Relaxed structures: Pm-3m CsCl(110) on F-43m InP(110)

1 cell of CsCl(110) on 1 of InP(110), with [001] along [1-10]; the film is strained by +1.7% and +1.7% in the plane and −1.1% along its normal. The learned potential PET-MAD placed the film on the substrate, for up to three pairs of terminations. DFT then relaxed up to 6 Å on each side of the interface, with the rest of the substrate held and the rest of the film rigid, and the same atoms of each slab alone.

The interface (7 Cl, 7 Cs, 11 In and 11 P atoms), relaxed in r2SCAN+rVV10:
36
Lattice="4.162 0 0 0 5.886 0 0 0 56" pbc="T T F"
P 2.079 4.235 7.398
In 4.16 5.468 8.059
In 2.084 2.93 9.619
P 0.002 1.466 9.719
P 2.082 4.383 11.752
In 0.002 5.865 11.812
P 0 1.472 13.859
In 2.081 2.943 13.859
In 0 0 15.94
P 2.081 4.415 15.94
P 0 1.472 18.021
In 2.081 2.943 18.021
In 0 0 20.102
P 2.081 4.415 20.102
P 0 1.472 22.183
In 2.081 2.943 22.183
In 4.158 0.007 24.267
P 2.077 4.42 24.253
In 2.074 2.967 26.345
P 4.155 1.494 26.367
In 4.153 5.612 28.188
P 2.074 4.278 28.504
Cl 4.107 0.25 31.225
Cs 2.002 3.009 31.553
Cs 2.003 0.151 34.224
Cl 4.081 3.118 34.34
Cl 4.082 0.165 37.132
Cs 2.001 3.108 37.132
Cs 2.001 0.165 39.995
Cl 4.082 3.108 39.995
Cl 4.082 0.165 42.857
Cs 2.001 3.108 42.857
Cs 2.012 0.173 45.731
Cl 4.073 3.104 45.738
Cl 4.082 0.159 48.575
Cs 2.003 3.106 48.583

The strained slab of Pm-3m CsCl(110) alone (7 Cl and 7 Cs atoms), relaxed in r2SCAN+rVV10:
14
Lattice="4.162 0 0 0 5.886 0 0 0 30.24" pbc="T T F"
Cl 4.076 0.172 6.547
Cs 2.001 3.118 6.525
Cs 1.997 0.175 9.387
Cl 4.078 3.117 9.366
Cl 4.078 0.176 12.263
Cs 1.997 3.119 12.263
Cs 1.997 0.176 15.126
Cl 4.078 3.119 15.126
Cl 4.078 0.176 17.989
Cs 1.997 3.119 17.989
Cs 2.008 0.184 20.862
Cl 4.069 3.115 20.869
Cl 4.079 0.17 23.707
Cs 2 3.118 23.715
